Relaxed surfaces of NiOAg4 (I4/mmm)

Miller indices refer to the conventional cell with roughly a = 2.9 Å, c = 22.2 Å. A slab's termination, or an adsorbate's site, needn't be the most stable one. Unless it was free, the lattice is the bulk crystal's, which may come from another functional.

A (001) slab (8 Ag, 2 Ni and 2 O atoms), relaxed in r2SCAN with the first 2 atoms held:
12
Lattice="2.8536 0 0 0 5.699 0 0 0 23.0374" pbc="T T F"
Ag 0 2.833 11.39
Ag 0 5.683 11.39
Ag 0 2.833 7.218
Ag 0 5.683 7.218
Ag 1.427 1.409 9.281
Ag 1.427 4.258 9.281
Ag 1.427 1.408 13.468
Ag 1.427 4.258 13.468
Ni 0 2.832 15.748
Ni 0 5.682 15.748
O 1.427 1.407 15.84
O 1.427 4.257 15.84
